Relaxed surfaces of Ta4BeB3 (Amm2)

Miller indices refer to the conventional cell with roughly a = 6.4 Å, b = 3.3 Å, c = 8.8 Å. A slab's termination, or an adsorbate's site, needn't be the most stable one. Unless it was free, the lattice is the bulk crystal's, which may come from another functional.

A (001) slab (6 B, 2 Be and 8 Ta atoms), relaxed in RPBE with the first 8 atoms held:
16
Lattice="3.3179 0 0 0 6.4656 0 0 0 21.928" pbc="T T F"
Ta 0 0 6.262
Ta 0 3.233 6.305
B 1.659 1.651 6.99
B 1.659 4.815 6.99
B 1.659 3.233 8.013
Be 1.659 0 8.059
Ta 0 1.652 8.796
Ta 0 4.813 8.796
Ta 1.659 3.233 10.633
Ta 1.659 0 10.745
B 0 1.648 11.435
B 0 4.818 11.435
B 0 3.233 12.346
Be 0 0 12.638
Ta 1.659 1.785 13.182
Ta 1.659 4.681 13.182

A (001) slab (6 B, 2 Be and 8 Ta atoms), relaxed in RPBE with the first 8 atoms held:
16
Lattice="3.3179 0 0 0 6.4656 0 0 0 21.928" pbc="T T F"
Ta 1.659 1.775 6.283
Ta 1.659 4.691 6.283
Be 0 0 6.862
B 0 3.233 7.101
B 0 1.647 8.042
B 0 4.819 8.042
Ta 1.659 0 8.778
Ta 1.659 3.233 8.796
Ta 0 1.644 10.682
Ta 0 4.822 10.682
Be 1.659 0 11.418
B 1.659 3.233 11.434
B 1.659 1.653 12.472
B 1.659 4.813 12.472
Ta 0 0 13.209
Ta 0 3.233 13.151

A (001) slab with O added as an adsorbate (12 B, 4 Be, 1 O and 16 Ta atoms), relaxed in RPBE with the first 16 atoms held:
33
Lattice="-6.6359 0 0 -3.3179 -6.4656 0 0 0 21.928" pbc="T T F"
Ta -6.636 -3.233 6.305
Ta -3.318 -3.233 6.305
Ta -3.318 0 6.262
Ta 0 0 6.262
B -8.295 -4.815 6.99
B -4.977 -4.815 6.99
B -4.977 -1.651 6.99
B -1.659 -1.651 6.99
B -4.977 -3.233 8.013
B -1.659 -3.233 8.013
Be -4.977 0 8.059
Be -1.659 0 8.059
Ta -6.636 -4.813 8.796
Ta -3.318 -4.813 8.796
Ta -6.636 -1.652 8.796
Ta -3.318 -1.652 8.796
Ta -4.977 -3.233 10.631
Ta -1.659 -3.233 10.64
Ta -4.977 -6.451 10.736
Ta -4.977 -0.015 10.736
B -6.646 -4.824 11.422
B -3.308 -4.824 11.422
B -6.646 -1.641 11.422
B -3.308 -1.641 11.422
B -6.618 -3.233 12.337
B -3.336 -3.233 12.337
Be -3.318 0 12.649
Be 0 0 12.649
Ta -4.977 -4.716 13.127
Ta -4.977 -1.75 13.127
Ta -8.295 -4.633 13.294
Ta -1.659 -1.833 13.293
O -1.659 -3.233 14.699

A (001) slab with O added as an adsorbate (12 B, 4 Be, 1 O and 16 Ta atoms), relaxed in RPBE with the first 16 atoms held:
33
Lattice="-6.6359 0 0 -3.3179 -6.4656 0 0 0 21.928" pbc="T T F"
Ta -8.295 -4.691 6.283
Ta -4.977 -4.691 6.283
Ta -4.977 -1.775 6.283
Ta -1.659 -1.775 6.283
Be -3.318 0 6.862
Be 0 0 6.862
B -6.636 -3.233 7.101
B -3.318 -3.233 7.101
B -6.636 -4.819 8.042
B -3.318 -4.819 8.042
B -6.636 -1.647 8.042
B -3.318 -1.647 8.042
Ta -4.977 -3.233 8.796
Ta -1.659 -3.233 8.796
Ta -4.977 0 8.778
Ta -1.659 0 8.778
Ta -6.636 -4.83 10.667
Ta -3.318 -4.83 10.667
Ta -6.636 -1.635 10.667
Ta -3.318 -1.635 10.667
B -4.977 -3.239 11.37
B -1.659 -3.227 11.37
Be -4.977 0 11.427
Be -1.659 0 11.506
B -8.295 -4.768 12.388
B -4.977 -1.698 12.388
B -4.977 -4.827 12.545
B -1.659 -1.638 12.545
Ta -6.636 -3.233 13.073
Ta -3.318 -3.233 13.073
Ta -6.453 0 13.355
Ta -3.501 0 13.355
O -4.977 0 14.699

A (001) slab with O added as an adsorbate (12 B, 4 Be, 1 O and 16 Ta atoms), relaxed in RPBE with the first 16 atoms held:
33
Lattice="-6.6359 0 0 -3.3179 -6.4656 0 0 0 21.928" pbc="T T F"
Ta -8.295 -4.691 6.283
Ta -4.977 -4.691 6.283
Ta -4.977 -1.775 6.283
Ta -1.659 -1.775 6.283
Be -3.318 0 6.862
Be 0 0 6.862
B -6.636 -3.233 7.101
B -3.318 -3.233 7.101
B -6.636 -4.819 8.042
B -3.318 -4.819 8.042
B -6.636 -1.647 8.042
B -3.318 -1.647 8.042
Ta -4.977 -3.233 8.796
Ta -1.659 -3.233 8.796
Ta -4.977 0 8.778
Ta -1.659 0 8.778
Ta -6.637 -4.81 10.669
Ta -3.319 -4.841 10.685
Ta -3.32 -1.66 10.67
Ta -6.637 -1.63 10.686
B -4.979 -3.236 11.406
B -1.661 -3.236 11.406
Be -4.949 -0.002 11.421
Be -1.692 -0.002 11.421
B -8.306 -4.811 12.486
B -4.971 -4.811 12.486
B -4.989 -1.661 12.487
B -1.652 -1.661 12.487
Ta -6.639 -3.243 13.105
Ta -3.32 -3.23 13.106
Ta -0.003 -0.002 13.153
Ta -3.322 -0.003 13.427
O -3.329 -0.004 15.21
